Relaxed structures from a DFT study of interstitial F at the (113) twin boundary in C54 TiSi2

They can include metastable forms and reference structures, such as a clean host or a free molecule. Learned potentials proposed many of the starting structures, and made any amorphous part.

A slab (1 F, 96 Si and 48 Ti atoms), relaxed in r2SCAN with the first 20 atoms held:
145
Lattice="9.5151 0 0 3.6002 7.5218 0 0 0 40.75" pbc="T T F"
Si 5.832 3.123 18.405
Si 10.589 3.123 18.405
Si 4.633 6.003 18.535
Si 9.391 6.003 18.535
Ti 3.577 1.875 18.972
Ti 8.335 1.875 18.972
Si 1.158 0.936 19.682
Si 5.915 0.936 19.682
Ti 2.395 4.929 19.682
Ti 7.152 4.929 19.682
Si 4.847 6.037 20.796
Si 9.605 6.037 20.796
Si 2.337 2.722 20.983
Si 7.095 2.722 20.983
Si 7.171 7.128 21.169
Si 11.928 7.128 21.169
Ti 4.743 3.61 21.492
Ti 9.501 3.61 21.492
Ti 1.103 0.764 22.145
Ti 5.861 0.764 22.145
Si 3.628 1.436 6.5
Si 8.386 1.436 6.5
Si 5.986 4.774 6.723
Si 10.744 4.774 6.723
Si 1.209 0.368 7.07
Si 5.966 0.368 7.07
Ti 3.625 3.852 7.303
Ti 8.383 3.852 7.303
Si 5.994 2.652 7.944
Si 10.751 2.652 7.944
Ti 7.214 6.765 7.853
Ti 11.972 6.765 7.853
Si 4.797 5.711 8.592
Si 9.554 5.711 8.592
Si 3.582 1.589 8.892
Si 8.339 1.589 8.892
Si 2.404 4.487 9.41
Si 7.162 4.487 9.41
Ti 1.212 0.486 9.661
Ti 5.97 0.486 9.661
Ti 4.811 3.352 10.214
Ti 9.569 3.353 10.214
Si 7.216 6.82 10.403
Si 11.973 6.821 10.403
Si 2.437 2.229 11.026
Si 7.195 2.23 11.026
Si 4.76 5.723 11.156
Si 9.517 5.723 11.156
Si 4.736 1.112 11.779
Si 9.493 1.112 11.779
Ti 2.406 4.583 11.959
Ti 7.163 4.583 11.959
Ti 5.987 7.487 12.543
Ti 10.745 7.487 12.543
Si 4.802 3.428 12.765
Si 9.56 3.428 12.765
Si 3.64 6.334 13.337
Si 8.398 6.334 13.337
Si 2.361 2.324 13.533
Si 7.118 2.324 13.533
Si 5.945 5.223 14.09
Si 10.703 5.223 14.09
Ti 4.767 1.169 14.315
Ti 9.525 1.169 14.315
Ti 3.588 4.081 14.92
Ti 8.345 4.081 14.92
Si 2.417 0.014 15.095
Si 7.175 0.014 15.095
Si 5.989 2.917 15.717
Si 10.746 2.917 15.717
Si 3.559 6.45 15.858
Si 8.316 6.45 15.858
Si 3.535 1.816 16.439
Si 8.292 1.816 16.439
Ti 5.987 5.264 16.627
Ti 10.744 5.264 16.627
Ti 1.187 0.714 17.244
Ti 5.945 0.714 17.243
Si 3.605 4.074 17.487
Si 8.362 4.074 17.487
Si 7.144 7.067 18.029
Si 11.901 7.067 18.028
Si 2.359 4.874 22.312
Si 7.117 4.873 22.315
Si 3.532 1.902 22.946
Si 8.289 1.903 22.949
Si 4.798 5.929 23.193
Si 9.556 5.928 23.194
Si 5.937 3.078 23.689
Si 10.695 3.078 23.689
Ti 11.906 7.058 23.849
Ti 7.149 7.059 23.851
Ti 3.537 4.167 24.485
Ti 8.295 4.165 24.491
Si 1.134 0.723 24.68
Si 5.894 0.721 24.681
Si 5.934 5.323 25.301
Si 10.695 5.324 25.301
Si 3.585 1.818 25.453
Si 8.347 1.812 25.458
Si 3.602 6.434 26.025
Si 8.362 6.431 26.024
Ti 5.945 2.957 26.235
Ti 10.7 2.955 26.237
Ti 2.353 0.063 26.819
Ti 7.116 0.062 26.829
Si 3.541 4.119 27.019
Si 8.293 4.112 27.033
Si 4.712 1.208 27.607
Si 9.467 1.211 27.633
Si 5.978 5.226 27.784
Si 10.726 5.232 27.786
Si 2.413 2.316 28.372
Si 7.162 2.309 28.381
Ti 3.587 6.376 28.567
Ti 8.344 6.378 28.569
Ti 4.755 3.475 29.152
Ti 9.52 3.463 29.17
Si 5.926 7.51 29.367
Si 10.726 7.509 29.401
Si 2.352 4.633 29.922
Si 7.113 4.609 29.94
Si 4.795 1.106 30.115
Si 9.529 1.086 30.176
Si 4.776 5.717 30.731
Si 9.552 5.728 30.7
Ti 2.381 2.27 30.922
Ti 7.143 2.259 30.936
Ti 7.175 6.863 31.467
Si 4.739 3.374 31.677
Ti 11.87 6.95 31.696
Si 9.503 3.401 31.751
Si 1.357 0.4 32.238
Si 5.798 0.495 32.309
Si 2.487 4.451 32.353
Si 7.223 4.513 32.39
Si 3.72 1.634 33.128
Ti 9.496 5.641 33.17
Si 8.273 2.005 33.301
Ti 4.82 5.536 33.325
Ti 1.361 2.643 33.729
Ti 5.921 2.908 33.772
Si 9.548 0.234 34.134
Si 11.775 5.717 34.255
F 5.328 4.38 34.915

A slab (1 F, 96 Si and 48 Ti atoms), relaxed in r2SCAN with the first 20 atoms held:
145
Lattice="9.5151 0 0 3.6002 7.5218 0 0 0 40.75" pbc="T T F"
Si 5.832 3.123 18.405
Si 10.589 3.123 18.405
Si 4.633 6.003 18.535
Si 9.391 6.003 18.535
Ti 3.577 1.875 18.972
Ti 8.335 1.875 18.972
Si 1.158 0.936 19.682
Si 5.915 0.936 19.682
Ti 2.395 4.929 19.682
Ti 7.152 4.929 19.682
Si 4.847 6.037 20.796
Si 9.605 6.037 20.796
Si 2.337 2.722 20.983
Si 7.095 2.722 20.983
Si 7.171 7.128 21.169
Si 11.928 7.128 21.169
Ti 4.743 3.61 21.492
Ti 9.501 3.61 21.492
Ti 1.103 0.764 22.145
Ti 5.861 0.764 22.145
Si 3.622 1.437 6.5
Si 8.38 1.437 6.5
Si 5.986 4.774 6.723
Si 10.744 4.774 6.723
Si 1.206 0.368 7.07
Si 5.964 0.367 7.07
Ti 3.626 3.852 7.303
Ti 8.383 3.852 7.303
Si 5.994 2.651 7.944
Si 10.752 2.651 7.944
Ti 7.215 6.765 7.853
Ti 11.973 6.765 7.853
Si 4.797 5.711 8.592
Si 9.555 5.711 8.592
Si 3.582 1.589 8.893
Si 8.339 1.589 8.893
Si 2.404 4.487 9.41
Si 7.161 4.487 9.41
Ti 1.212 0.486 9.661
Ti 5.969 0.486 9.661
Ti 4.811 3.352 10.214
Ti 9.569 3.352 10.214
Si 7.216 6.82 10.403
Si 11.973 6.82 10.403
Si 2.437 2.229 11.026
Si 7.195 2.229 11.026
Si 4.76 5.723 11.156
Si 9.517 5.723 11.156
Si 4.736 1.111 11.779
Si 9.493 1.111 11.779
Ti 2.406 4.582 11.959
Ti 7.164 4.582 11.959
Ti 5.987 7.486 12.543
Ti 10.745 7.486 12.543
Si 4.802 3.428 12.765
Si 9.56 3.428 12.765
Si 3.64 6.334 13.337
Si 8.398 6.334 13.337
Si 2.361 2.324 13.533
Si 7.118 2.324 13.533
Si 5.945 5.222 14.09
Si 10.703 5.222 14.09
Ti 4.767 1.169 14.316
Ti 9.524 1.169 14.316
Ti 3.588 4.081 14.92
Ti 8.345 4.081 14.92
Si 2.417 0.014 15.095
Si 7.175 0.013 15.095
Si 5.989 2.917 15.717
Si 10.746 2.917 15.717
Si 3.559 6.45 15.858
Si 8.316 6.45 15.858
Si 3.534 1.815 16.439
Si 8.292 1.815 16.439
Ti 5.987 5.264 16.627
Ti 10.744 5.264 16.627
Ti 1.187 0.714 17.243
Ti 5.945 0.714 17.243
Si 3.605 4.074 17.487
Si 8.362 4.074 17.487
Si 7.144 7.067 18.029
Si 11.901 7.067 18.028
Si 2.359 4.874 22.313
Si 7.117 4.874 22.313
Si 3.531 1.903 22.947
Si 8.288 1.902 22.947
Si 4.798 5.929 23.193
Si 9.556 5.928 23.193
Si 5.937 3.078 23.689
Si 10.695 3.077 23.69
Ti 7.149 7.059 23.849
Ti 11.907 7.059 23.852
Ti 3.536 4.167 24.487
Ti 8.295 4.168 24.488
Si 1.135 0.722 24.681
Si 5.893 0.723 24.681
Si 5.937 5.323 25.295
Si 10.693 5.323 25.3
Si 3.59 1.815 25.456
Si 8.348 1.815 25.457
Si 3.603 6.434 26.026
Si 8.361 6.435 26.026
Ti 5.944 2.957 26.236
Ti 10.702 2.956 26.237
Ti 2.355 0.063 26.826
Ti 7.113 0.062 26.825
Si 3.534 4.115 27.024
Si 8.297 4.116 27.024
Si 4.712 1.211 27.619
Si 9.47 1.209 27.62
Si 5.956 5.232 27.771
Si 10.722 5.228 27.782
Si 2.408 2.308 28.381
Si 7.168 2.308 28.373
Ti 3.582 6.378 28.571
Ti 8.34 6.383 28.568
Ti 4.758 3.463 29.151
Ti 9.518 3.462 29.16
Si 5.948 7.509 29.392
Si 10.697 7.514 29.389
Si 2.347 4.609 29.915
Si 7.105 4.612 29.877
Si 4.793 1.084 30.149
Si 9.542 1.087 30.15
Si 4.754 5.75 30.727
Si 9.521 5.739 30.722
Ti 2.432 2.238 30.946
Ti 7.173 2.257 30.933
Ti 7.088 6.915 31.621
Ti 11.847 6.883 31.594
Si 9.6 3.421 31.718
Si 4.831 3.45 31.679
Si 7.307 4.456 32.245
Si 1.026 0.507 32.338
Si 5.819 0.527 32.337
Si 2.469 4.414 32.319
Si 8.528 1.853 33.169
Si 3.828 1.965 33.229
Ti 4.725 5.646 33.245
Ti 9.488 5.665 33.248
Ti 6.184 2.82 33.747
Ti 1.386 2.7 33.925
Si 7.057 5.513 34.249
Si 11.824 5.662 34.232
F 1.35 2.43 35.687

A slab (1 F, 96 Si and 48 Ti atoms), relaxed in r2SCAN with the first 20 atoms held:
145
Lattice="9.5151 0 0 3.6002 7.5218 0 0 0 40.75" pbc="T T F"
Si 5.832 3.123 18.405
Si 10.589 3.123 18.405
Si 4.633 6.003 18.535
Si 9.391 6.003 18.535
Ti 3.577 1.875 18.972
Ti 8.335 1.875 18.972
Si 1.158 0.936 19.682
Si 5.915 0.936 19.682
Ti 2.395 4.929 19.682
Ti 7.152 4.929 19.682
Si 4.847 6.037 20.796
Si 9.605 6.037 20.796
Si 2.337 2.722 20.983
Si 7.095 2.722 20.983
Si 7.171 7.128 21.169
Si 11.928 7.128 21.169
Ti 4.743 3.61 21.492
Ti 9.501 3.61 21.492
Ti 1.103 0.764 22.145
Ti 5.861 0.764 22.145
F 7.57 5.311 6.221
Si 4.711 5.698 6.296
Si 3.622 1.381 6.497
Si 8.525 1.499 6.503
Si 10.808 4.704 6.866
Si 1.279 0.371 7.024
Si 5.994 0.351 7.109
Ti 3.642 3.768 7.326
Ti 8.352 3.905 7.296
Ti 7.202 6.651 7.745
Ti 12.021 6.764 7.802
Si 5.987 2.614 8.016
Si 10.759 2.604 7.984
Si 4.901 5.599 8.679
Si 9.569 5.696 8.673
Si 3.59 1.544 8.895
Si 8.318 1.595 8.886
Si 2.407 4.517 9.419
Si 7.133 4.477 9.415
Ti 1.21 0.468 9.648
Ti 5.983 0.479 9.672
Ti 4.792 3.363 10.213
Ti 9.574 3.356 10.219
Si 7.224 6.82 10.381
Si 11.987 6.829 10.387
Si 2.438 2.219 11.026
Si 7.191 2.237 11.024
Si 4.743 5.724 11.197
Si 9.522 5.725 11.175
Si 4.731 1.115 11.773
Si 9.508 1.111 11.776
Ti 2.405 4.585 11.963
Ti 7.166 4.586 11.956
Ti 5.992 7.488 12.543
Ti 10.749 7.487 12.541
Si 4.806 3.427 12.772
Si 9.562 3.429 12.764
Si 3.633 6.334 13.349
Si 8.396 6.338 13.339
Si 2.361 2.325 13.536
Si 7.116 2.325 13.534
Si 5.943 5.224 14.091
Si 10.702 5.223 14.092
Ti 4.767 1.169 14.312
Ti 9.522 1.169 14.313
Ti 3.588 4.082 14.924
Ti 8.345 4.082 14.915
Si 2.417 0.014 15.095
Si 7.174 0.013 15.093
Si 5.99 2.917 15.717
Si 10.746 2.917 15.717
Si 3.558 6.45 15.865
Si 8.315 6.45 15.858
Si 3.535 1.816 16.438
Si 8.292 1.815 16.439
Ti 5.986 5.264 16.628
Ti 10.744 5.264 16.628
Ti 1.188 0.714 17.244
Ti 5.945 0.714 17.242
Si 3.604 4.074 17.488
Si 8.362 4.074 17.486
Si 7.143 7.067 18.028
Si 11.9 7.067 18.03
Si 2.359 4.873 22.314
Si 7.117 4.874 22.313
Si 3.53 1.902 22.947
Si 8.288 1.903 22.947
Si 4.797 5.929 23.192
Si 9.555 5.929 23.193
Si 5.938 3.077 23.69
Si 10.695 3.077 23.69
Ti 7.149 7.059 23.85
Ti 11.906 7.059 23.85
Ti 3.537 4.167 24.488
Ti 8.294 4.167 24.488
Si 1.135 0.722 24.682
Si 5.892 0.722 24.682
Si 5.935 5.322 25.295
Si 10.693 5.322 25.295
Si 3.59 1.814 25.456
Si 8.347 1.814 25.456
Si 3.602 6.434 26.025
Si 8.359 6.434 26.025
Ti 5.944 2.955 26.239
Ti 10.702 2.955 26.239
Ti 2.353 0.064 26.827
Ti 7.111 0.064 26.827
Si 3.537 4.113 27.023
Si 8.295 4.113 27.023
Si 4.708 1.211 27.621
Si 9.466 1.211 27.621
Si 5.956 5.232 27.771
Si 10.713 5.233 27.771
Si 2.408 2.306 28.387
Si 7.166 2.306 28.387
Ti 3.584 6.381 28.567
Ti 8.341 6.381 28.567
Ti 4.76 3.463 29.155
Ti 9.518 3.463 29.155
Si 5.946 7.505 29.391
Si 10.703 7.505 29.391
Si 2.343 4.604 29.873
Si 7.1 4.604 29.873
Si 4.792 1.081 30.145
Si 9.55 1.081 30.145
Si 4.756 5.743 30.723
Si 9.513 5.743 30.723
Ti 2.425 2.244 30.959
Ti 7.182 2.244 30.959
Ti 7.084 6.909 31.614
Ti 11.841 6.909 31.614
Si 4.834 3.434 31.695
Si 9.592 3.434 31.695
Si 2.539 4.461 32.239
Si 7.297 4.461 32.24
Si 1.027 0.503 32.331
Si 5.784 0.503 32.331
Si 3.873 1.884 33.248
Si 8.631 1.884 33.249
Ti 4.718 5.645 33.245
Ti 9.475 5.645 33.245
Ti 1.469 2.781 33.715
Ti 6.227 2.779 33.714
Si 7.046 5.504 34.254
Si 11.803 5.505 34.253

A slab (96 Si and 48 Ti atoms), relaxed in r2SCAN with the first 20 atoms held:
144
Lattice="9.5151 0 0 3.6002 7.5218 0 0 0 40.75" pbc="T T F"
Si 5.832 3.123 18.405
Si 10.589 3.123 18.405
Si 4.633 6.003 18.535
Si 9.391 6.003 18.535
Ti 3.577 1.875 18.972
Ti 8.335 1.875 18.972
Si 1.158 0.936 19.682
Si 5.915 0.936 19.682
Ti 2.395 4.929 19.682
Ti 7.152 4.929 19.682
Si 4.847 6.037 20.796
Si 9.605 6.037 20.796
Si 2.337 2.722 20.983
Si 7.095 2.722 20.983
Si 7.171 7.128 21.169
Si 11.928 7.128 21.169
Ti 4.743 3.61 21.492
Ti 9.501 3.61 21.492
Ti 1.103 0.764 22.145
Ti 5.861 0.764 22.145
Si 3.631 1.436 6.5
Si 8.383 1.438 6.5
Si 5.987 4.773 6.722
Si 10.742 4.775 6.722
Si 1.209 0.368 7.07
Si 5.968 0.368 7.071
Ti 3.625 3.853 7.303
Ti 8.383 3.853 7.302
Si 5.992 2.652 7.944
Si 10.752 2.652 7.944
Ti 7.217 6.765 7.853
Ti 11.973 6.765 7.852
Si 4.798 5.712 8.591
Si 9.556 5.71 8.593
Si 3.582 1.589 8.892
Si 8.34 1.589 8.892
Si 2.404 4.487 9.41
Si 7.162 4.487 9.41
Ti 1.213 0.487 9.661
Ti 5.97 0.486 9.661
Ti 4.811 3.353 10.213
Ti 9.569 3.352 10.214
Si 7.217 6.821 10.403
Si 11.974 6.821 10.403
Si 2.438 2.23 11.027
Si 7.195 2.23 11.026
Si 4.76 5.723 11.156
Si 9.518 5.723 11.156
Si 4.736 1.112 11.779
Si 9.494 1.112 11.779
Ti 2.406 4.583 11.959
Ti 7.164 4.583 11.959
Ti 5.988 7.487 12.543
Ti 10.745 7.487 12.543
Si 4.802 3.429 12.765
Si 9.56 3.429 12.765
Si 3.641 6.334 13.337
Si 8.398 6.334 13.337
Si 2.361 2.324 13.533
Si 7.119 2.324 13.533
Si 5.946 5.223 14.09
Si 10.703 5.223 14.09
Ti 4.767 1.169 14.315
Ti 9.525 1.169 14.315
Ti 3.588 4.081 14.92
Ti 8.346 4.081 14.92
Si 2.417 0.014 15.095
Si 7.175 0.014 15.095
Si 5.989 2.917 15.717
Si 10.746 2.917 15.717
Si 3.559 6.45 15.858
Si 8.316 6.45 15.858
Si 3.535 1.816 16.439
Si 8.292 1.816 16.439
Ti 5.987 5.264 16.627
Ti 10.744 5.264 16.627
Ti 1.187 0.714 17.243
Ti 5.945 0.714 17.243
Si 3.604 4.074 17.487
Si 8.362 4.074 17.487
Si 7.144 7.067 18.029
Si 11.901 7.067 18.028
Si 2.359 4.874 22.312
Si 7.117 4.872 22.316
Si 3.532 1.9 22.945
Si 8.289 1.903 22.949
Si 4.8 5.928 23.194
Si 9.555 5.928 23.194
Si 5.938 3.076 23.69
Si 10.694 3.078 23.687
Ti 11.906 7.059 23.847
Ti 7.149 7.058 23.852
Ti 3.537 4.166 24.483
Ti 8.295 4.164 24.491
Si 1.134 0.724 24.678
Si 5.893 0.72 24.682
Si 5.934 5.321 25.305
Si 10.696 5.324 25.298
Si 3.586 1.815 25.452
Si 8.346 1.812 25.458
Si 3.601 6.436 26.02
Si 8.362 6.429 26.027
Ti 5.945 2.954 26.239
Ti 10.7 2.956 26.231
Ti 2.352 0.06 26.816
Ti 7.115 0.063 26.833
Si 3.544 4.122 27.015
Si 8.293 4.109 27.036
Si 4.712 1.205 27.612
Si 9.466 1.215 27.631
Si 5.99 5.224 27.793
Si 10.721 5.232 27.78
Si 2.415 2.315 28.358
Si 7.162 2.308 28.396
Ti 3.586 6.381 28.556
Ti 8.346 6.373 28.574
Ti 4.758 3.465 29.146
Ti 9.521 3.464 29.171
Si 5.93 7.518 29.365
Si 10.726 7.502 29.41
Si 2.353 4.633 29.896
Si 7.12 4.612 29.979
Si 4.796 1.096 30.123
Si 9.522 1.088 30.173
Si 4.789 5.716 30.691
Si 9.553 5.72 30.712
Ti 2.369 2.279 30.898
Ti 7.132 2.27 30.962
Ti 7.173 6.844 31.474
Si 4.727 3.382 31.679
Si 9.498 3.408 31.747
Ti 11.89 6.935 31.702
Si 1.357 0.428 32.233
Si 5.816 0.486 32.324
Si 2.48 4.448 32.309
Si 7.175 4.538 32.535
Si 3.682 1.606 33.069
Ti 4.8 5.599 33.208
Ti 9.54 5.629 33.184
Si 8.295 2.017 33.321
Ti 1.376 2.672 33.726
Ti 5.899 2.738 33.726
Si 9.562 0.241 34.148
Si 11.863 5.614 34.285
